Relaxed point defects in In2TeO6 (P321)

Each is one defect in a periodic cell, named by the atoms that it adds and removes. Nearby atoms may have rearranged, and its site needn't be the most stable one. Unless it was free, the lattice is the bulk crystal's, which may come from another functional.

O in place of one Te atom (In18O55Te8, charge -3, atomic moments summing to 0.9 μB), loosely relaxed in r2SCAN+rVV10:
81
Lattice="8.9034 0 -4.8228 -4.4517 7.7105 -4.8228 4.4517 7.7105 4.8228" pbc="T T T"
In 2.127 7.678 -7.48
In 5.457 9.87 -7.417
In 5.697 5.468 -7.271
O 7.453 9.306 -6.324
O 4.311 4.127 -6.195
O 0.316 6.732 -6.17
O 1.396 9.52 -6.174
O 5.706 11.825 -6.166
O 7.382 4.558 -6.132
O 5.85 7.049 -5.881
O 3.068 6.831 -5.778
O 4.352 9.361 -5.717
In -0.933 7.71 -4.876
In 7.345 2.765 -4.832
In 2.759 4.822 -4.826
Te 4.433 7.709 -4.771
In 7.758 7.745 -4.832
In 2.713 10.59 -4.83
In 7.22 12.591 -4.841
O -3.689 7.562 -4.692
O 4.311 6.09 -3.752
O -2.77 8.244 -3.816
O 5.898 8.336 -3.717
O 3.161 8.637 -3.686
O 5.72 3.545 -3.557
O 8.919 3.755 -3.596
O 0.293 8.702 -3.552
O 7.391 10.857 -3.557
O 2.956 3.13 -3.53
O 1.383 5.859 -3.477
O -1.354 5.994 -3.481
O 9.125 8.713 -3.548
O 1.187 11.285 -3.474
O 5.72 13.596 -3.547
O 7.885 1.305 -3.443
O 7.618 6.102 -3.422
O 4.246 11.296 -3.444
O 8.393 13.762 -3.413
Te 4.473 2.55 -2.477
In 5.712 10.017 -2.468
Te -0.064 10.238 -2.451
Te 8.87 10.229 -2.455
Te -0.038 5.097 -2.397
Te 9.021 5.249 -2.392
In 5.815 5.418 -2.434
In 1.836 7.675 -2.385
Te 4.344 12.906 -2.386
In 1.22 2.154 -2.307
In 1.008 13.269 -2.178
In 11.229 7.83 -2.089
O 3.131 1.705 -1.39
O 4.384 4.149 -1.382
O 7.493 9.404 -1.38
O 1.37 9.495 -1.362
O 1.259 4.146 -1.327
O 7.499 4.577 -1.324
O 0.201 6.684 -1.31
O 10.199 9.523 -1.285
O 5.646 11.904 -1.347
O 3.215 6.73 -1.156
O 9.246 6.777 -1.248
O -0.065 11.681 -1.231
O 2.881 12.314 -1.248
O 5.931 7.059 -1.115
O 4.292 9.298 -1.113
O 1.6 14.993 -1.027
Te 4.464 7.697 -0.072
In 2.784 4.855 0.01
In 7.766 7.704 -0.009
In 2.762 10.544 -0.018
O 4.375 6.086 0.939
O 3.064 8.551 0.894
O 5.874 8.384 1.02
O 2.92 3.133 1.275
O 9.173 8.674 1.277
O 1.257 11.242 1.327
O 4.388 11.266 1.285
O 1.523 5.998 1.381
O 7.402 6.088 1.467
O 3.923 9.336 3.398
O 3.474 6.373 3.543

O in place of one In atom (In17O55Te9, charge +1, atomic moments summing to 1.8 μB), loosely relaxed in r2SCAN+rVV10:
81
Lattice="8.9034 0 -4.8228 -4.4517 7.7105 -4.8228 4.4517 7.7105 4.8228" pbc="T T T"
In 5.769 5.441 -7.313
In 1.822 7.692 -7.236
In 5.682 9.932 -7.171
O 4.44 4.133 -6.237
O 7.504 9.414 -6.157
O 1.407 9.53 -6.166
O 7.402 4.525 -6.117
O 0.225 6.702 -6.104
O 5.664 11.836 -6.089
O 3.205 6.689 -5.986
O 5.919 7.067 -5.953
O 4.176 9.256 -5.679
In 2.886 4.73 -4.943
Te 4.464 7.557 -4.861
In -1.182 7.72 -4.853
Te 8.888 0.018 -4.822
In 7.219 2.84 -4.811
In 7.765 7.698 -4.828
In 2.701 10.642 -4.819
In 7.22 12.574 -4.823
O 4.351 5.969 -3.856
O 2.799 8.219 -3.773
O 8.745 13.83 -3.789
O 7.607 0.925 -3.729
O 5.796 8.267 -3.709
O -3.029 8.375 -3.737
O 1.58 6.177 -3.553
O 0.121 8.82 -3.599
O 2.976 3.194 -3.52
O 5.705 3.534 -3.505
O 0.033 3.748 -3.503
O 7.557 5.993 -3.46
O 9.126 8.677 -3.546
O 7.433 10.861 -3.547
O 1.232 11.27 -3.476
O 5.843 13.553 -3.46
O 8.794 3.522 -3.427
O -1.289 6.068 -3.434
O 4.306 11.215 -3.433
O 2.062 7.362 -2.921
In 10.768 7.694 -2.457
Te 8.93 10.252 -2.486
In 1.272 2.297 -2.441
Te 4.444 2.564 -2.433
Te 8.894 5.136 -2.37
In 5.742 5.458 -2.374
In 5.774 9.958 -2.44
Te -0.027 10.269 -2.391
Te 4.425 12.84 -2.374
In 1.284 13.179 -2.397
Te -0.025 5.223 -2.256
O 3.082 1.716 -1.375
O 7.583 9.434 -1.376
O 10.336 9.533 -1.393
O -0.131 11.892 -1.358
O 4.401 4.131 -1.322
O 1.315 4.231 -1.335
O 7.412 4.567 -1.279
O 9.137 6.71 -1.297
O 1.331 9.591 -1.288
O 5.699 11.858 -1.303
O 2.96 12.284 -1.264
O 0.233 6.727 -1.23
O 3.252 6.721 -1.097
O 12.045 6.806 -1.058
O 5.94 7.064 -1.056
O 4.308 9.315 -1.098
O 1.437 14.783 -1.06
O -0.153 1.62 -1.049
In 2.83 4.886 0.007
Te 4.45 7.727 -0.038
In 7.756 7.713 -0.009
In 2.838 10.568 -0.033
O 5.896 8.409 1.036
O 4.288 6.168 1.095
O 3.189 8.685 1.06
O 2.956 3.178 1.327
O 9.115 8.704 1.301
O 1.281 11.242 1.253
O 1.429 5.829 1.384
O 7.552 6.003 1.37

O in place of one In atom (In17O55Te9, charge -1), loosely relaxed in r2SCAN+rVV10:
81
Lattice="8.9034 0 -4.8228 -4.4517 7.7105 -4.8228 4.4517 7.7105 4.8228" pbc="T T T"
In 5.774 5.43 -7.236
In 1.834 7.688 -7.249
In 5.733 9.918 -7.131
O 4.329 4.174 -6.192
O 0.176 6.743 -6.177
O 1.408 9.54 -6.189
O 7.44 4.589 -6.095
O 7.546 9.39 -6.144
O 5.669 11.842 -6.061
O 5.874 7.109 -5.969
O 3.095 6.827 -5.804
O 4.234 9.298 -5.661
In 7.825 7.659 -4.877
Te 8.908 0.01 -4.816
In 7.272 2.888 -4.845
In 2.732 4.825 -4.826
Te 4.494 7.611 -4.78
In -1.099 7.745 -4.761
In 2.698 10.585 -4.785
In 7.266 12.571 -4.84
O 4.419 5.963 -3.872
O 5.96 8.288 -3.75
O -3.022 8.402 -3.757
O 7.608 0.936 -3.747
O 8.716 13.86 -3.729
O 2.973 3.111 -3.566
O 1.356 5.763 -3.59
O 0.273 8.753 -3.566
O 7.417 10.877 -3.552
O 5.724 3.519 -3.505
O 9.087 8.688 -3.48
O -1.515 10.804 -3.473
O 4.297 11.248 -3.472
O 1.2 11.308 -3.545
O 5.83 13.577 -3.502
O 8.823 3.504 -3.407
O -1.36 6.043 -3.444
O 7.581 5.976 -3.442
O 3.354 8.519 -3.365
Te 4.439 2.551 -2.46
In 5.744 9.976 -2.499
In 1.216 13.208 -2.462
In 1.274 2.283 -2.437
Te 8.905 5.115 -2.352
Te 0.054 5.224 -2.39
In 5.769 5.434 -2.375
O 2.548 7.744 -2.407
In 10.727 7.716 -2.42
Te 0.034 10.21 -2.412
Te 8.88 10.286 -2.441
Te 4.4 12.864 -2.403
O 3.339 6.94 -1.527
O -0.172 11.935 -1.451
O 3.095 1.697 -1.384
O 4.337 4.156 -1.38
O 7.535 9.441 -1.357
O 10.315 9.569 -1.363
O 5.685 11.885 -1.375
O 1.268 4.141 -1.3
O 7.415 4.538 -1.271
O 9.129 6.703 -1.283
O 2.93 12.307 -1.321
O 0.295 6.687 -1.246
O 1.359 9.692 -1.231
O -0.17 1.578 -1.076
O 12.074 6.802 -1.089
O 5.93 7.106 -1.098
O 4.432 9.46 -0.956
O 1.448 14.746 -1.037
Te 4.464 7.799 -0.067
In 2.751 4.699 0.043
In 7.748 7.723 -0.009
In 2.772 10.63 -0.013
O 4.22 6.109 0.812
O 3.084 8.592 0.969
O 5.856 8.291 1.13
O 7.512 6.004 1.317
O 9.127 8.692 1.275
O 1.213 11.275 1.305
O 1.447 5.82 1.405
O 4.276 11.242 1.43

O in place of one In atom (In17O55Te9, charge -3), loosely relaxed in r2SCAN+rVV10:
81
Lattice="8.9034 0 -4.8228 -4.4517 7.7105 -4.8228 4.4517 7.7105 4.8228" pbc="T T T"
In 5.717 5.429 -7.158
In 1.864 7.684 -7.239
In 5.815 10.004 -7.21
O 0.203 6.725 -6.254
O 1.462 9.548 -6.273
O 4.351 4.118 -6.175
O 5.676 11.887 -6.055
O 7.363 4.477 -6.024
O 3.179 6.782 -5.89
O 5.882 7.066 -5.884
O 4.317 9.294 -5.926
In 2.831 4.86 -4.851
In 7.78 7.693 -4.87
In 7.236 2.803 -4.769
Te -4.372 7.718 -4.787
Te 4.442 7.746 -4.781
In 7.294 12.569 -4.842
In -0.928 7.646 -4.659
In 2.722 10.462 -4.743
O 0.186 9.2 -3.87
O 4.349 6.082 -3.814
O 1.043 7.111 -3.766
O 5.988 8.346 -3.777
O 7.642 0.908 -3.743
O -2.942 8.397 -3.73
O 3.33 8.719 -3.657
O 8.771 13.849 -3.725
O 2.96 3.159 -3.556
O 1.274 5.659 -3.594
O 5.667 3.548 -3.542
O 9.115 8.673 -3.513
O 7.427 10.865 -3.539
O 4.388 11.265 -3.496
O 1.317 11.433 -3.496
O 5.915 13.565 -3.502
O 8.813 3.545 -3.428
O -1.41 5.935 -3.372
O 7.537 5.999 -3.403
Te 4.431 2.538 -2.456
In 5.705 9.929 -2.456
Te 8.888 10.245 -2.454
In 1.293 2.237 -2.443
In 5.716 5.442 -2.369
In 10.76 7.685 -2.4
Te 0.08 10.348 -2.439
Te 4.472 12.84 -2.428
In 1.334 13.251 -2.391
Te -0.06 5.11 -2.264
Te 8.863 5.128 -2.327
O 3.115 1.625 -1.428
O 4.356 4.11 -1.354
O -1.284 9.395 -1.411
O 7.542 9.407 -1.371
O 10.307 9.526 -1.354
O 1.425 9.649 -1.359
O 5.746 11.873 -1.35
O 1.274 4.115 -1.292
O 7.394 4.495 -1.262
O 9.112 6.715 -1.255
O -0.028 11.942 -1.297
O 3.034 12.284 -1.289
O 0.193 6.585 -1.174
O 3.194 6.738 -1.088
O 5.905 7.054 -1.054
O -0.116 1.581 -1.027
O 12.11 6.819 -1.035
O 1.541 14.757 -0.978
O 4.395 9.36 -0.949
In 2.781 4.925 -0.001
Te 4.387 7.684 -0.025
In 7.715 7.718 0.009
In 2.76 10.557 -0.037
O 4.266 6.164 1.147
O 5.865 8.298 1.102
O 3.125 8.639 1.07
O 9.15 8.711 1.232
O 7.585 5.994 1.311
O 1.236 11.247 1.329
O 2.953 3.397 1.448
O 1.374 5.866 1.417
O 4.27 11.208 1.461

O in place of one In atom (In17O55Te9, charge +2, atomic moments summing to 0.8 μB), loosely relaxed in r2SCAN+rVV10:
81
Lattice="8.9034 0 -4.8228 -4.4517 7.7105 -4.8228 4.4517 7.7105 4.8228" pbc="T T T"
In 5.765 5.451 -7.337
In 1.812 7.693 -7.242
In 5.651 9.923 -7.177
O 4.445 4.132 -6.259
O 7.51 9.402 -6.155
O 1.413 9.545 -6.172
O 7.376 4.514 -6.104
O 0.225 6.698 -6.096
O 5.646 11.825 -6.087
O 3.17 6.698 -5.954
O 5.915 7.052 -5.955
O 4.17 9.24 -5.674
In 2.901 4.708 -4.968
Te 4.468 7.542 -4.866
In 7.222 12.567 -4.852
In 7.2 2.823 -4.804
In -1.166 7.746 -4.836
In 7.746 7.688 -4.815
In 2.72 10.648 -4.841
O 4.341 5.965 -3.847
O 8.729 13.822 -3.802
O 7.597 0.912 -3.744
O 2.853 8.237 -3.664
O 5.792 8.262 -3.712
O -3.042 8.351 -3.726
O 9.172 8.712 -3.627
O 0.156 8.751 -3.568
O 7.438 10.861 -3.57
O 2.97 3.213 -3.507
O 5.695 3.549 -3.505
O 0.063 3.761 -3.473
O 7.558 6.002 -3.454
O 1.661 6.221 -3.483
O 5.839 13.553 -3.469
O 8.772 3.525 -3.425
O -1.269 6.065 -3.42
O 1.279 11.198 -3.425
O 4.303 11.22 -3.438
O 2.007 7.423 -2.912
In 10.764 7.698 -2.459
In 5.777 9.97 -2.462
Te -0.096 10.236 -2.473
Te 8.936 10.26 -2.515
In 1.292 2.302 -2.405
Te 4.444 2.577 -2.429
Te 8.894 5.136 -2.37
In 5.75 5.459 -2.38
Te 4.423 12.846 -2.379
In 1.269 13.152 -2.381
Te -0.051 5.22 -2.208
O 3.091 1.73 -1.369
O 7.592 9.412 -1.418
O 10.335 9.534 -1.418
O -0.16 11.859 -1.419
O 1.303 4.234 -1.313
O 4.393 4.153 -1.303
O 7.407 4.589 -1.272
O 9.139 6.72 -1.308
O 1.359 9.582 -1.261
O 5.69 11.849 -1.3
O 2.962 12.279 -1.265
O 0.247 6.721 -1.188
O 3.237 6.723 -1.083
O 12.067 6.794 -1.098
O 5.921 7.088 -1.071
O 4.272 9.319 -1.127
O 1.445 14.778 -1.069
O -0.153 1.62 -1.048
In 2.792 4.824 0.047
In 7.774 7.711 -0.009
Te 13.339 7.719 -0.013
Te 4.486 7.78 -0.025
In 2.916 10.638 0.041
O 4.293 6.156 1.007
O 5.918 8.439 1.034
O 3.207 8.691 1.062
O 1.289 11.259 1.231
O 2.884 3.139 1.297
O 9.114 8.719 1.299
O 1.431 5.833 1.386
O 7.529 6.002 1.374

O in place of one In atom (In17O55Te9, charge -2, atomic moments summing to 0.9 μB), loosely relaxed in r2SCAN+rVV10:
81
Lattice="8.9034 0 -4.8228 -4.4517 7.7105 -4.8228 4.4517 7.7105 4.8228" pbc="T T T"
In 5.733 5.484 -7.223
In 1.865 7.705 -7.21
In 5.796 10.007 -7.23
O 4.435 4.128 -6.187
O 0.194 6.751 -6.158
O 7.564 9.444 -6.166
O 1.411 9.539 -6.202
O 5.668 11.888 -6.074
O 7.338 4.506 -6.034
O 3.235 6.751 -5.955
O 5.902 7.08 -5.892
O 4.306 9.3 -5.947
In 2.942 4.808 -4.894
In 7.761 7.72 -4.859
In 7.221 2.814 -4.775
Te -4.437 7.716 -4.821
In -1.121 7.736 -4.753
Te 4.441 7.749 -4.806
In 2.78 10.491 -4.759
In 7.267 12.56 -4.847
O 1.295 6.869 -4.004
O 7.598 0.908 -3.765
O 4.362 6.087 -3.832
O 5.952 8.376 -3.772
O 8.751 13.836 -3.768
O -3.015 8.373 -3.735
O 3.241 8.671 -3.73
O 0.143 8.894 -3.642
O 2.967 3.158 -3.549
O 5.674 3.542 -3.523
O 9.117 8.689 -3.523
O 7.436 10.901 -3.504
O 1.278 11.328 -3.525
O 5.896 13.581 -3.455
O 8.793 3.552 -3.436
O 1.54 5.682 -3.369
O -1.325 6.001 -3.405
O 7.534 6.009 -3.418
O 4.399 11.274 -3.443
In 1.268 2.257 -2.458
Te 8.92 10.261 -2.464
Te 4.431 2.549 -2.44
In 5.714 5.459 -2.373
In 10.748 7.687 -2.433
In 5.743 9.951 -2.417
Te 0.052 10.278 -2.422
Te 4.47 12.859 -2.377
In 1.317 13.177 -2.402
Te 8.856 5.138 -2.339
Te -0.078 5.128 -2.212
O 3.08 1.678 -1.403
O 4.35 4.13 -1.362
O 7.576 9.439 -1.355
O 10.328 9.529 -1.37
O 1.252 4.131 -1.263
O 7.393 4.516 -1.257
O 9.11 6.721 -1.266
O 1.397 9.64 -1.314
O -0.08 11.922 -1.344
O 5.74 11.909 -1.272
O 3.015 12.289 -1.271
O 0.189 6.65 -1.207
O 3.2 6.738 -1.075
O 12.061 6.807 -1.053
O 5.919 7.065 -1.056
O -0.141 1.596 -1.042
O 4.377 9.356 -0.973
O 1.477 14.76 -1.026
In 2.807 4.915 0.016
Te 4.4 7.688 -0.027
In 7.725 7.72 0.01
In 2.765 10.547 -0.044
O 4.289 6.16 1.143
O 5.877 8.332 1.081
O 3.154 8.656 1.082
O 9.132 8.704 1.275
O 1.26 11.27 1.309
O 2.966 3.28 1.363
O 1.378 5.856 1.402
O 7.586 6.008 1.36
O 4.309 11.292 1.434

Te in place of one O atom (In18O53Te10, charge +2), loosely relaxed in r2SCAN+rVV10:
81
Lattice="8.9034 0 -4.8228 -4.4517 7.7105 -4.8228 4.4517 7.7105 4.8228" pbc="T T T"
In 5.742 5.434 -7.363
In 5.69 9.967 -7.324
In 1.792 7.662 -7.24
O 7.508 9.541 -6.32
O 1.394 9.523 -6.176
O 4.412 4.226 -6.148
O 0.211 6.652 -6.109
O 5.647 11.841 -6.122
O 3.065 6.79 -5.851
O 5.765 6.939 -5.919
O 4.302 9.273 -5.917
O 7.476 4.793 -5.791
In 8.597 8.348 -5.127
In 2.837 10.614 -4.905
In 2.796 4.798 -4.839
In -1.135 7.673 -4.838
Te 4.362 7.716 -4.839
In 7.223 12.505 -4.838
Te 8.921 15.367 -4.798
In 7.219 2.753 -4.653
Te 7.119 6.242 -4.355
O 5.881 8.26 -3.792
O 3.171 8.749 -3.776
O 8.702 13.777 -3.765
O 7.613 0.838 -3.723
O 4.143 6.171 -3.699
O -2.994 8.28 -3.713
O 1.407 5.822 -3.561
O 1.316 11.259 -3.552
O 2.931 3.148 -3.479
O 8.795 3.516 -3.477
O 5.629 3.569 -3.452
O 0.226 8.693 -3.548
O 7.508 10.787 -3.545
O 4.395 11.215 -3.473
O 5.888 13.507 -3.44
O -1.306 6.029 -3.346
O 9.211 8.69 -3.267
In 1.969 7.681 -2.555
Te -0.03 10.35 -2.612
In 1.275 2.226 -2.362
Te 4.405 2.511 -2.415
Te 0.092 5.16 -2.389
In 5.781 9.902 -2.445
Te 4.459 12.786 -2.373
In 1.318 13.182 -2.414
Te 8.913 5.193 -2.343
In 10.851 7.74 -2.272
Te 8.925 10.318 -2.312
In 5.479 5.406 -2.168
O 3.079 1.606 -1.376
O 0.511 6.709 -1.352
O -0.101 11.874 -1.447
O 4.251 4.047 -1.251
O 1.243 4.15 -1.275
O 7.33 4.611 -1.28
O 1.271 9.486 -1.317
O 7.572 9.474 -1.272
O 10.376 9.625 -1.257
O 5.698 11.795 -1.283
O 2.965 12.211 -1.283
O 9.198 6.746 -1.18
O 12.136 6.713 -1.069
O 3.253 6.774 -1.135
O 5.939 7.14 -1.115
O 4.284 9.311 -1.077
O -0.175 1.536 -1.025
O 1.479 14.709 -1.013
In 2.738 4.936 0.032
Te 4.468 7.737 -0.006
In 7.756 7.687 0.042
In 2.81 10.553 -0.011
O 4.375 6.116 0.991
O 3.12 8.616 1.029
O 5.892 8.373 1.081
O 2.933 3.165 1.173
O 9.132 8.693 1.285
O 1.541 5.922 1.442
O 7.579 5.965 1.376
O 1.292 11.223 1.352
O 4.229 11.236 1.527

Te in place of one O atom (In18O53Te10, charge +4), loosely relaxed in r2SCAN+rVV10:
81
Lattice="8.9034 0 -4.8228 -4.4517 7.7105 -4.8228 4.4517 7.7105 4.8228" pbc="T T T"
In 5.75 5.525 -7.26
In 1.932 7.702 -7.292
In 5.701 9.868 -7.267
O 0.01 6.823 -6.335
O 4.398 4.253 -6.176
O 7.483 9.389 -6.198
O 1.449 9.533 -6.21
O 7.385 4.588 -6.094
O 5.706 11.808 -6.096
O 5.835 7.081 -5.861
O 3.115 6.8 -5.835
O 4.325 9.317 -5.802
In 7.701 7.686 -5.029
In 7.231 2.833 -4.898
In 2.762 4.885 -4.794
Te 4.41 7.721 -4.766
In 2.734 10.554 -4.813
In 7.235 12.569 -4.8
In -1.135 7.696 -4.715
O 7.673 0.951 -3.796
O -2.995 8.338 -3.831
O 8.762 13.847 -3.809
O 4.271 6.14 -3.709
O 3.141 8.653 -3.723
O 5.957 8.292 -3.62
O 3.022 3.236 -3.489
O 8.783 3.512 -3.48
O 5.764 3.624 -3.527
O 1.331 5.886 -3.513
O 0.228 8.677 -3.514
O 7.433 10.867 -3.523
O 1.225 11.191 -3.477
O 4.36 11.268 -3.545
O 5.829 13.572 -3.458
O -1.374 6.027 -3.444
O 7.567 6.181 -3.277
O 8.758 8.505 -3.232
In 1.232 2.363 -2.482
Te 4.532 2.618 -2.474
In 10.958 7.68 -2.523
In 5.674 10.061 -2.472
Te 8.954 10.449 -2.454
Te 8.953 5.005 -2.366
Te -0.035 5.138 -2.388
In 1.836 7.698 -2.391
Te -0.056 10.231 -2.432
Te 4.408 12.79 -2.407
In 1.172 13.034 -2.362
In 5.631 5.424 -2.334
Te 7.632 7.685 -1.752
O 3.124 1.58 -1.521
O 10.338 9.535 -1.503
O 1.203 4.141 -1.302
O 4.408 4.089 -1.263
O 7.415 4.617 -1.283
O 0.213 6.684 -1.283
O 9.235 6.733 -1.25
O 1.287 9.482 -1.269
O 7.613 9.609 -1.266
O -0.178 11.802 -1.337
O 5.678 11.899 -1.297
O 2.958 12.231 -1.296
O -0.199 1.543 -1.173
O 4.245 9.238 -1.231
O 1.487 14.78 -1.194
O 3.007 6.626 -1.085
O 12.054 6.743 -1.068
Te 4.481 7.551 -0.201
In 2.842 10.496 -0.093
In 2.747 4.798 0.029
O 5.874 8.532 0.905
O 3.174 8.564 0.86
O 4.199 6.103 1.128
O 9.239 8.8 1.194
O 1.255 11.261 1.202
O 2.924 3.083 1.271
O 7.447 5.795 1.271
O 4.289 11.285 1.334
O 1.35 5.849 1.372
In 7.536 7.755 1.74
Te 4.466 7.705 4.745

Te in place of one O atom (In18O53Te10, charge +6), loosely relaxed in r2SCAN+rVV10:
81
Lattice="8.9034 0 -4.8228 -4.4517 7.7105 -4.8228 4.4517 7.7105 4.8228" pbc="T T T"
In 5.586 9.883 -7.521
In 5.713 5.412 -7.427
In 1.878 7.662 -7.168
O 1.497 9.562 -6.202
O 4.482 4.216 -6.094
O 0.28 6.656 -6.075
O 5.808 11.695 -6.033
O 7.418 4.542 -5.93
O 3.333 6.768 -5.884
O 6.099 6.848 -5.861
O 4.436 9.274 -5.872
In -1.134 7.654 -4.898
In 2.872 4.85 -4.812
Te 7.552 6.094 -4.84
Te 4.537 7.736 -4.776
In 7.958 9.272 -4.793
In 2.842 10.516 -4.81
In 7.249 12.599 -4.757
In 7.141 2.647 -4.607
O 4.497 6.137 -3.756
O -2.958 8.166 -3.772
O 6.095 8.393 -3.836
O 8.732 13.78 -3.836
O 0.315 8.706 -3.677
O 3.27 8.652 -3.719
O 7.767 0.869 -3.614
O 1.282 11.269 -3.577
O 4.777 1.032 -3.545
O 2.981 3.208 -3.454
O -1.306 5.921 -3.465
O 10.074 5.881 -3.457
O 7.519 10.841 -3.47
O 4.409 11.229 -3.459
O 5.709 3.651 -3.429
O 8.692 3.691 -3.4
O 1.491 5.972 -3.449
O 10.182 11.15 -3.418
O 5.872 13.565 -3.444
O 9.08 8.665 -3.262
Te -0.09 10.309 -2.71
Te 0.112 5.066 -2.586
In 1.325 2.199 -2.356
Te 4.462 2.543 -2.408
In 10.776 7.686 -2.402
In 1.881 7.844 -2.399
Te 4.46 12.814 -2.358
In 1.281 13.125 -2.428
In 5.733 9.929 -2.305
Te 8.968 10.277 -2.172
Te 9.04 5.046 -2.07
In 5.544 5.417 -2.105
O -1.485 9.277 -1.836
O -0.217 11.778 -1.458
O 3.135 1.61 -1.402
O 1.183 4.192 -1.313
O 7.4 4.627 -1.253
O 1.101 9.514 -1.284
O 5.745 11.854 -1.27
O 2.955 12.221 -1.287
O 4.31 4.055 -1.218
O 0.012 6.646 -1.202
O 9.085 6.714 -1.229
O 7.55 9.494 -1.187
O 10.367 9.472 -1.213
O 3.113 6.771 -1.097
O 5.886 7.139 -1.07
O 4.173 9.26 -1.106
O 1.426 14.743 -1.145
O -0.143 1.626 -0.966
O 12.012 6.779 -1.047
In 2.721 10.533 -0.058
In 2.722 4.921 -0.019
Te 4.399 7.725 0.019
In 7.724 7.731 0.147
O 3.066 8.636 1.032
O 2.85 3.166 1.093
O 4.229 6.127 1.06
O 5.838 8.383 1.07
O 4.356 11.168 1.34
O 7.57 5.99 1.399
Te 4.467 7.669 4.769

Te in place of one O atom (In18O53Te10, charge +3, atomic moments summing to 0.8 μB), loosely relaxed in r2SCAN+rVV10:
81
Lattice="8.9034 0 -4.8228 -4.4517 7.7105 -4.8228 4.4517 7.7105 4.8228" pbc="T T T"
Te 4.466 7.674 -9.614
In 5.768 5.379 -7.401
In 1.793 7.664 -7.264
In 5.702 9.964 -7.334
O 4.413 4.22 -6.168
O 1.418 9.529 -6.186
O 0.22 6.656 -6.124
O 5.692 11.82 -6.082
O 3.071 6.787 -5.868
O 5.787 6.87 -5.884
O 4.338 9.266 -5.9
O 7.462 4.8 -5.817
In 2.789 4.775 -4.858
In -1.131 7.668 -4.85
In 2.822 10.595 -4.89
Te 4.338 7.706 -4.837
In 7.277 12.491 -4.798
In 7.216 2.787 -4.664
Te 7.09 6.324 -4.435
O 5.905 8.187 -3.802
O 3.196 8.742 -3.752
O 7.645 0.883 -3.692
O 4.177 6.14 -3.732
O -2.984 8.282 -3.709
O 8.712 13.798 -3.74
O 1.422 5.818 -3.567
O 0.233 8.707 -3.566
O 1.305 11.279 -3.569
O 2.939 3.157 -3.47
O 7.501 10.75 -3.548
O 4.385 11.209 -3.484
O 5.891 13.505 -3.453
O 5.642 3.596 -3.445
O 8.783 3.586 -3.438
O -1.296 6.033 -3.355
O 9.146 8.633 -3.215
In 1.954 7.681 -2.564
Te -0.033 10.363 -2.627
In 5.773 9.891 -2.454
In 1.283 2.231 -2.356
Te 4.417 2.524 -2.412
Te 0.1 5.158 -2.396
Te 4.459 12.79 -2.385
In 1.314 13.196 -2.425
In 10.857 7.751 -2.267
Te 8.912 10.295 -2.299
Te 8.944 5.167 -2.242
In 5.471 5.417 -2.17
O -1.373 9.528 -1.504
O 3.092 1.603 -1.385
O -0.093 11.877 -1.448
O 1.232 4.142 -1.266
O 7.345 4.619 -1.271
O 0.528 6.699 -1.346
O 1.297 9.5 -1.343
O 5.693 11.79 -1.301
O 2.963 12.226 -1.293
O 4.27 4.047 -1.234
O 9.179 6.739 -1.155
O 3.269 6.753 -1.169
O 7.547 9.489 -1.241
O 10.37 9.617 -1.248
O 5.936 7.121 -1.089
O 4.289 9.302 -1.081
O -0.185 1.551 -1.024
O 12.106 6.721 -1.033
O 1.463 14.717 -1.013
In -0.222 8.391 -0.304
In 2.718 4.947 0.018
Te 4.448 7.731 -0.008
In 2.827 10.566 -0.031
In 7.732 7.716 0.071
O 4.306 6.13 1.025
O 3.061 8.604 0.982
O 5.857 8.362 1.102
O 2.916 3.187 1.175
O 9.147 8.715 1.272
O 1.271 11.171 1.327
O 1.431 5.939 1.425
O 7.576 5.972 1.366
O 4.232 11.235 1.522

Te in place of one O atom (In18O53Te10, charge +5, atomic moments summing to 0.8 μB), loosely relaxed in r2SCAN+rVV10:
81
Lattice="8.9034 0 -4.8228 -4.4517 7.7105 -4.8228 4.4517 7.7105 4.8228" pbc="T T T"
In 1.94 7.692 -7.302
In 5.71 9.873 -7.278
In 5.742 5.512 -7.236
O 0.018 6.82 -6.337
O 4.361 4.244 -6.159
O 7.492 9.399 -6.212
O 1.455 9.524 -6.224
O 7.399 4.603 -6.074
O 5.702 11.81 -6.088
O 3.118 6.806 -5.826
O 5.853 7.08 -5.847
O 4.34 9.32 -5.804
In 7.732 7.703 -5.059
In 7.27 2.82 -4.922
In 2.746 4.883 -4.792
Te 4.419 7.724 -4.773
In 2.734 10.56 -4.83
In 7.248 12.555 -4.797
In -1.122 7.684 -4.711
O 7.677 0.937 -3.816
O -2.985 8.343 -3.844
O 8.778 13.838 -3.811
O 4.279 6.143 -3.71
O 3.186 8.672 -3.701
O 5.755 3.544 -3.596
O 5.977 8.289 -3.592
O 3.016 3.215 -3.498
O 8.804 3.518 -3.497
O 1.342 5.891 -3.506
O 0.244 8.678 -3.524
O 7.41 10.855 -3.511
O 1.225 11.204 -3.494
O 4.341 11.27 -3.543
O 5.838 13.565 -3.467
O -1.373 6.036 -3.416
O 7.585 6.167 -3.336
O 8.729 8.497 -3.224
Te 4.528 2.581 -2.489
In 5.685 5.315 -2.485
In 5.639 10.066 -2.474
In 1.256 2.396 -2.439
Te 8.973 5.009 -2.379
Te -0.027 5.153 -2.376
In 1.857 7.707 -2.408
In 10.871 7.7 -2.413
Te -0.043 10.234 -2.446
Te 8.912 10.437 -2.425
Te 4.415 12.796 -2.413
In 1.197 13.019 -2.341
Te 7.526 7.654 -1.823
O 3.121 1.572 -1.519
O 10.3 9.549 -1.466
O 4.433 4.094 -1.313
O 1.225 4.17 -1.284
O 7.403 4.609 -1.332
O 0.271 6.693 -1.269
O 9.141 6.739 -1.251
O 1.306 9.491 -1.281
O 7.557 9.544 -1.262
O -0.164 11.797 -1.337
O 5.669 11.892 -1.298
O 2.968 12.248 -1.283
O -0.196 1.524 -1.196
O 4.224 9.264 -1.171
O 1.502 14.781 -1.208
O 3.14 6.649 -1.133
O 12.08 6.721 -1.087
Te 4.376 7.675 -0.062
In 2.787 10.562 -0.053
In 2.793 4.803 0.017
O 5.844 8.548 0.918
O 3.047 8.601 0.924
O 4.264 6.124 1.1
O 9.22 8.762 1.192
O 1.218 11.263 1.24
O 2.938 3.097 1.263
O 7.445 5.788 1.265
O 1.395 5.865 1.395
O 4.29 11.287 1.361
In 7.517 7.739 1.744
Te 4.48 7.693 4.741
